Relaxed structures from a DFT study of an O vacancy holding one H in amorphous In-Ga oxide (In:Ga = 1:2)

They can include metastable forms and reference structures, such as a clean host or a free molecule. Learned potentials proposed many of the starting structures, and made any amorphous part.

A periodic cell (Ga48HIn24O107, charge +1), relaxed in HSE06:
180
Lattice="13.0232 0 0 0 13.0232 0 0 0 13.0232" pbc="T T T"
In 7.056 0.259 0.009
O 1.544 4.482 0.039
O 0.439 7.003 0.142
O 9.268 3.38 0.47
Ga 9.286 8.143 0.525
O 9.654 10.008 0.521
Ga 11.411 10.553 0.484
O 8.43 6.416 0.624
O 2.966 1.272 0.672
O 0.463 2.105 0.658
O 11.917 4.314 0.747
Ga 2.755 12.469 0.732
Ga 7.474 3.593 0.972
In 3.545 4.991 1.025
O 8.994 12.505 1.023
In 2.199 8.111 1.116
O 11.067 1.282 1.317
O 6.829 1.878 1.343
Ga 0.386 5.518 1.253
O 1 12.238 1.317
In 5.885 7.596 1.695
O 6.903 9.566 1.668
Ga 8.231 10.875 1.681
O 6.585 12.262 1.929
Ga 11.874 2.893 2.042
O 5.221 5.631 2.022
Ga 1.764 1.986 2.069
O 2.063 6.18 2.133
O 4.195 8.724 2.18
In 5.224 10.623 2.202
O 11.625 11 2.224
O 3.672 11.89 2.191
O 9.413 8.336 2.463
O 2.762 3.555 2.614
O 7.697 4.164 2.736
O 1.732 9.316 2.711
In 10.106 12.968 2.755
Ga 6.775 0.842 2.946
O 12.801 5.199 3.029
In 0.603 11.038 3.019
O 0.212 2.31 3.13
O 9.957 5.707 3.184
O 2.709 1.089 3.41
O 6.917 6.966 3.405
O 10.688 2.931 3.535
Ga 6.225 5.085 3.481
O 8.981 11.075 3.455
Ga 8.738 7.057 3.552
In 10.662 9.581 3.563
O 8.444 0.904 3.747
Ga 3.927 2.407 3.746
Ga 9.272 4.053 3.747
In 1.673 5.057 3.929
O 5.267 0.924 4.004
Ga 11.561 6.144 4
O 11.914 7.912 3.987
Ga 3.268 9.072 3.958
Ga 3.434 12.468 3.982
O 5.224 3.639 4.073
O 4.441 10.646 4.273
O 11.351 0.02 4.422
O 1.771 11.818 4.465
O 12.409 10.31 4.639
In 12.252 1.978 4.932
O 4.382 7.891 4.991
Ga 0.189 8.555 5.232
O 3.103 5.258 5.345
O 1.992 8.93 5.328
O 8.64 7.249 5.393
O 8.778 4.366 5.466
O 6.262 5.402 5.45
O 0.827 6.604 5.457
O 0.535 3.859 5.575
In 6.384 7.532 5.567
O 10.071 9.9 5.635
In 8.207 10.989 5.609
In 9.033 1.244 5.731
O 3.547 2.529 5.66
Ga 4.625 4.395 5.745
Ga 11.376 11.608 5.673
O 11.177 5.677 5.809
O 6.651 9.635 5.88
Ga 5.067 10.975 6.017
O 3.779 12.533 5.998
O 0.809 1.297 6.125
In 5.34 1.272 6.196
O 7.303 2.156 6.226
O 6.447 12.292 6.204
In 2.884 7.169 6.295
Ga 1.848 2.756 6.392
Ga 12.88 5.369 6.449
In 1.667 12.487 6.41
O 10.772 2.07 6.459
Ga 9.393 5.955 6.55
O 9.641 12.361 6.454
Ga 7.266 3.991 6.61
O 12.788 11.668 6.848
O 12.359 8.419 6.964
Ga 10.567 8.861 7.094
O 5.43 3.647 7.231
O 4.062 6.075 7.696
O 6.425 7.616 7.736
O 4.819 10.085 7.711
O 8.398 4.921 7.86
O 9.712 7.432 7.877
O 7.837 10.931 7.889
O 2.214 8.327 8.005
Ga 6.636 9.449 8.009
O 2.136 3.283 8.087
O 5.5 0.848 8.19
Ga 11.058 1.785 8.242
O 0.187 5.637 8.204
O 10.538 10.295 8.26
Ga 6.68 12.415 8.253
Ga 9.493 11.908 8.538
In 0.354 7.695 8.611
Ga 12.706 12.037 8.621
O 1.314 12.91 8.632
O 11.157 0.006 8.766
In 3.921 4.21 8.784
Ga 3.502 9.301 8.815
O 8.233 0.287 8.888
O 12.316 2.996 8.862
Ga 5.273 6.766 8.921
Ga 0.84 4.115 9.225
O 9.807 2.508 9.439
Ga 8.499 4.647 9.708
O 7.284 9.187 9.744
O 12.838 10.561 9.745
In 8.938 7.898 9.855
O 4.373 8.075 9.944
O 5.739 11.97 9.853
Ga 5.187 0.935 9.978
O 2.328 4.926 10.033
O 5.34 5.293 10.002
Ga 11.087 10.107 10.038
O 2.9 10.597 9.968
Ga 8.22 1.623 10.203
O 4.542 2.717 10.226
O 7.369 3.289 10.153
Ga 1.79 0.446 10.286
Ga 11.249 3.502 10.342
O 7.848 6.253 10.409
O 9.708 11.243 10.418
O 10.913 8.356 10.466
O 0.553 7.702 10.639
O 3.606 0.254 10.776
O 10.025 4.792 10.846
O 12.849 4.507 10.901
Ga 4.332 11.373 10.85
O 1.45 2.161 10.988
Ga 5.798 3.901 11.182
O 6.492 1.186 11.286
In 1.234 10.301 11.325
In 1.675 6.087 11.532
Ga 7.038 9.813 11.477
O 1.028 12.406 11.579
O 9.023 0.88 11.816
O 11.61 2.275 11.768
Ga 4.243 8.274 11.838
O 5.204 9.995 11.812
In 3.281 2.329 11.947
Ga 12.183 7.864 11.943
O 8.209 8.413 11.981
Ga 9.418 11.998 12.083
Ga 0.288 3.259 12.225
Ga 7.269 6.479 12.168
O 7.621 11.391 12.245
O 2.632 9.232 12.415
O 6.927 4.588 12.539
O 12.596 9.597 12.523
O 11.258 12.07 12.48
O 4.469 3.781 12.634
O 5.795 7.478 12.641
H 3.503 11.66 12.608
O 3.285 6.774 12.69
Ga 10.147 1.91 12.847
In 12.794 0.289 13.009
In 10.125 5.234 12.959
O 10.814 7.198 12.968

A periodic cell (Ga48HIn24O107, charge +1), relaxed in r2SCAN:
180
Lattice="13.0232 0 0 0 13.0232 0 0 0 13.0232" pbc="T T T"
O 1.639 4.615 0.006
In 10.167 5.252 0.011
In 5.962 0.217 0.062
O 0.481 7.104 0.204
Ga 11.352 10.6 0.442
Ga 9.28 8.147 0.533
O 9.611 9.997 0.453
O 9.315 3.395 0.593
O 8.439 6.385 0.65
O 2.972 1.234 0.674
O 0.506 2.214 0.661
O 11.998 4.361 0.726
Ga 2.687 12.427 0.746
Ga 7.474 3.452 0.99
O 8.947 12.431 0.987
In 3.574 4.776 1.183
In 2.239 8.133 1.22
O 11.082 1.304 1.287
Ga 0.438 5.578 1.254
O 6.729 1.798 1.391
O 0.925 12.468 1.39
O 6.9 9.535 1.474
In 5.926 7.564 1.643
Ga 8.184 10.898 1.786
Ga 11.936 2.907 2.024
O 5.238 5.606 2.025
Ga 1.752 1.861 2.096
O 2.168 6.173 2.116
In 5.204 10.615 2.1
O 4.206 8.689 2.154
O 11.594 11.025 2.198
O 3.628 11.868 2.191
O 6.693 12.066 2.358
O 9.397 8.348 2.456
O 2.735 3.486 2.659
O 7.697 4.119 2.733
O 1.754 9.412 2.701
In 10.132 12.94 2.694
Ga 6.826 0.794 3.001
O 12.849 5.21 3.01
In 0.563 11.133 3.009
O 0.234 2.27 3.142
O 9.996 5.683 3.12
O 6.942 6.948 3.379
O 2.728 1.051 3.46
O 10.758 2.959 3.517
Ga 6.249 5.053 3.492
Ga 8.771 7.023 3.517
O 9.046 11.057 3.495
In 10.678 9.571 3.563
O 8.53 0.964 3.72
Ga 9.294 4.019 3.701
Ga 3.947 2.366 3.815
O 11.947 7.905 3.95
In 1.676 5.012 3.958
Ga 11.581 6.135 3.981
Ga 3.3 9.113 3.983
Ga 3.462 12.43 4.004
O 5.294 0.936 4.054
O 5.191 3.663 4.1
O 4.464 10.64 4.258
O 11.348 0.015 4.423
O 1.784 11.785 4.481
O 12.425 10.315 4.625
In 12.257 1.974 4.936
O 4.414 7.901 4.978
Ga 0.205 8.568 5.214
O 3.126 5.27 5.326
O 2.012 8.938 5.325
O 8.813 4.351 5.423
O 0.84 6.614 5.445
O 8.7 7.25 5.354
O 6.313 5.393 5.455
In 6.435 7.539 5.509
O 0.549 3.866 5.593
In 8.218 11.027 5.597
In 9.087 1.247 5.715
O 3.539 2.529 5.709
O 10.096 9.914 5.655
Ga 11.373 11.601 5.681
Ga 4.652 4.444 5.805
O 11.203 5.672 5.783
O 6.687 9.637 5.867
Ga 5.103 10.986 6.003
O 3.797 12.51 6.006
O 0.8 1.289 6.146
In 5.365 1.293 6.245
O 6.472 12.306 6.207
O 7.351 2.131 6.262
In 2.909 7.163 6.278
Ga 1.844 2.743 6.429
In 1.676 12.473 6.422
O 10.795 2.131 6.466
Ga 12.896 5.389 6.463
Ga 9.428 5.952 6.517
O 9.654 12.372 6.494
Ga 7.316 3.97 6.59
O 12.771 11.665 6.867
O 12.39 8.458 6.951
Ga 10.592 8.886 7.114
O 5.473 3.581 7.233
O 4.209 5.994 7.572
O 6.574 7.575 7.662
O 4.878 10.095 7.708
O 8.435 4.94 7.818
O 9.792 7.407 7.869
O 7.814 10.942 7.935
O 2.277 8.269 8.011
Ga 6.685 9.414 7.984
O 2.131 3.29 8.126
O 5.377 0.717 8.223
O 0.184 5.675 8.218
Ga 11.053 1.86 8.253
O 10.492 10.303 8.297
Ga 6.632 12.373 8.307
In 0.368 7.752 8.619
Ga 9.473 11.95 8.559
Ga 12.682 12.108 8.63
O 1.326 12.934 8.595
O 11.134 0.078 8.78
In 3.927 4.215 8.792
Ga 5.45 6.66 8.803
Ga 3.565 9.285 8.787
O 8.176 0.299 8.91
O 12.346 3.03 8.899
Ga 0.866 4.17 9.266
O 9.786 2.643 9.408
Ga 8.594 4.576 9.653
O 7.333 9.116 9.721
O 12.804 10.596 9.72
In 8.996 7.826 9.832
O 4.564 8.017 9.76
Ga 5.125 0.907 10.018
O 7.341 3.309 10.01
O 2.357 5.09 9.977
O 5.342 5.295 10.026
O 2.935 10.442 10.041
Ga 11.04 10.183 10.081
O 5.705 11.949 10.053
Ga 1.727 0.652 10.2
Ga 8.163 1.645 10.219
O 4.509 2.724 10.21
Ga 11.277 3.56 10.366
O 7.865 6.185 10.353
O 9.673 11.331 10.447
O 10.897 8.431 10.546
O 0.528 7.79 10.652
O 3.492 0.309 10.8
O 1.456 2.374 10.921
O 12.868 4.627 10.918
O 10.04 4.821 10.907
Ga 5.846 3.822 11.134
Ga 4.228 11.324 11.132
H 6.95 11.872 11.109
O 6.485 1.282 11.247
In 1.191 10.596 11.305
O 0.764 12.668 11.386
In 1.677 6.209 11.504
Ga 7.099 9.694 11.465
Ga 4.582 8.101 11.599
O 9.116 0.978 11.71
O 11.642 2.352 11.796
O 5.268 9.809 11.841
O 7.481 11.489 11.888
In 3.271 2.323 11.954
Ga 12.199 7.958 11.981
O 8.182 8.303 11.99
Ga 7.345 6.305 12.144
Ga 9.324 12.169 12.115
Ga 0.308 3.379 12.245
O 3.004 7.638 12.371
O 7.007 4.429 12.506
O 2.889 11.082 12.54
O 11.211 12.113 12.459
O 4.471 3.803 12.626
O 5.751 7.107 12.609
O 12.692 9.691 12.566
Ga 10.124 1.966 12.832
In 12.704 0.417 12.974
O 10.852 7.237 13.017

A periodic cell (Ga48HIn24O107, charge +1), relaxed in HSE06:
180
Lattice="13.0232 0 0 0 13.0232 0 0 0 13.0232" pbc="T T T"
O 1.626 4.617 0.01
In 5.939 0.252 0.055
O 0.492 7.109 0.21
O 9.629 9.983 0.445
Ga 11.363 10.585 0.44
Ga 9.303 8.139 0.52
O 9.316 3.401 0.561
O 8.479 6.374 0.626
O 2.946 1.237 0.667
O 0.494 2.208 0.668
O 11.992 4.363 0.744
Ga 2.698 12.429 0.756
Ga 7.49 3.457 0.99
O 8.953 12.402 1.008
In 3.576 4.763 1.194
In 2.247 8.109 1.224
O 11.071 1.303 1.298
Ga 0.435 5.579 1.251
O 6.752 1.801 1.396
O 0.93 12.422 1.377
O 6.888 9.542 1.505
In 5.909 7.577 1.648
Ga 8.181 10.889 1.813
Ga 11.925 2.902 2.025
O 5.226 5.623 2.023
Ga 1.755 1.881 2.1
O 2.178 6.162 2.111
In 5.218 10.626 2.147
O 4.208 8.701 2.16
O 11.612 10.976 2.198
O 3.639 11.864 2.197
O 6.709 12.052 2.424
O 9.409 8.346 2.453
O 2.73 3.49 2.666
O 7.701 4.129 2.733
O 1.765 9.402 2.684
In 10.122 12.935 2.702
Ga 6.838 0.795 3.002
O 12.862 5.243 3.015
In 0.563 11.099 3.004
O 0.225 2.265 3.139
O 9.99 5.695 3.147
O 2.751 1.053 3.44
O 6.94 6.956 3.366
O 10.76 2.977 3.521
Ga 6.247 5.065 3.48
Ga 8.765 7.034 3.516
O 9.059 11.044 3.51
In 10.682 9.563 3.569
O 8.54 0.963 3.728
Ga 9.294 4.033 3.712
Ga 3.958 2.365 3.825
In 1.677 5.022 3.957
Ga 11.579 6.137 3.99
O 11.936 7.905 3.979
Ga 3.298 9.103 3.978
Ga 3.43 12.419 4.005
O 5.324 0.973 4.07
O 5.172 3.69 4.084
O 4.444 10.636 4.271
O 11.348 0.005 4.409
O 1.751 11.802 4.472
O 12.423 10.307 4.629
In 12.256 1.958 4.926
O 4.412 7.901 4.982
Ga 0.196 8.564 5.234
O 3.122 5.274 5.321
O 2.005 8.919 5.307
O 8.805 4.359 5.43
O 6.306 5.404 5.441
O 8.68 7.248 5.353
O 0.838 6.611 5.465
In 6.43 7.542 5.506
O 0.559 3.866 5.584
In 8.22 11.013 5.611
In 9.077 1.24 5.72
O 3.547 2.527 5.711
O 10.102 9.913 5.665
Ga 11.368 11.598 5.672
Ga 4.653 4.452 5.792
O 11.199 5.672 5.79
O 6.687 9.639 5.866
Ga 5.094 10.992 6.008
O 3.775 12.504 5.992
O 0.81 1.302 6.127
In 5.38 1.294 6.241
O 6.463 12.296 6.217
O 7.358 2.136 6.27
In 2.908 7.161 6.268
Ga 1.85 2.752 6.425
In 1.661 12.487 6.412
O 10.794 2.108 6.452
Ga 12.893 5.374 6.456
Ga 9.421 5.959 6.518
O 9.639 12.368 6.476
Ga 7.314 3.976 6.593
O 12.768 11.682 6.855
O 12.396 8.46 6.977
Ga 10.601 8.894 7.129
O 5.476 3.602 7.22
O 4.181 5.989 7.576
O 6.54 7.582 7.654
O 4.869 10.09 7.705
O 8.438 4.938 7.823
O 9.779 7.422 7.867
O 7.806 10.942 7.939
O 2.28 8.266 7.997
Ga 6.677 9.414 7.981
O 2.134 3.296 8.123
O 5.383 0.725 8.212
Ga 11.048 1.862 8.242
O 0.178 5.653 8.209
O 10.495 10.317 8.3
Ga 6.631 12.376 8.309
In 0.394 7.708 8.606
Ga 9.473 11.954 8.568
Ga 12.675 12.112 8.618
O 1.311 12.948 8.591
O 11.128 0.08 8.753
In 3.923 4.216 8.796
Ga 5.419 6.666 8.79
Ga 3.557 9.284 8.786
O 8.174 0.295 8.913
O 12.348 3.015 8.898
Ga 0.866 4.165 9.268
O 9.79 2.631 9.406
Ga 8.601 4.576 9.657
O 7.344 9.106 9.711
O 12.801 10.626 9.73
In 8.999 7.824 9.835
O 4.548 8.016 9.763
Ga 5.122 0.909 10.004
O 2.351 5.094 9.977
O 5.35 5.296 10.007
O 2.919 10.437 10.037
O 5.68 11.95 10.035
O 7.362 3.312 10.051
Ga 11.046 10.189 10.079
Ga 1.716 0.667 10.193
Ga 8.166 1.636 10.227
O 4.524 2.735 10.212
Ga 11.285 3.539 10.364
O 7.896 6.183 10.374
O 10.883 8.446 10.544
O 9.699 11.351 10.454
O 0.504 7.725 10.633
O 3.483 0.332 10.779
O 1.47 2.381 10.929
O 12.871 4.603 10.916
O 10.058 4.809 10.892
Ga 5.844 3.842 11.133
Ga 4.226 11.317 11.109
H 6.978 11.885 11.134
O 6.49 1.257 11.223
In 1.187 10.648 11.304
O 0.752 12.699 11.387
In 1.68 6.197 11.513
Ga 7.098 9.688 11.45
Ga 4.581 8.099 11.602
O 9.115 0.968 11.725
O 11.642 2.352 11.804
O 5.266 9.806 11.813
In 3.282 2.307 11.947
O 7.499 11.469 11.881
Ga 12.207 7.959 11.963
O 8.177 8.306 11.996
Ga 9.334 12.161 12.131
Ga 0.315 3.367 12.246
Ga 7.352 6.312 12.155
O 3.008 7.624 12.376
O 6.976 4.443 12.527
O 12.697 9.697 12.529
O 2.895 11.119 12.514
O 11.216 12.12 12.496
O 4.443 3.804 12.624
O 5.764 7.129 12.617
Ga 10.13 1.96 12.832
In 12.712 0.407 13.002
In 10.186 5.246 13.001
O 10.869 7.227 12.993
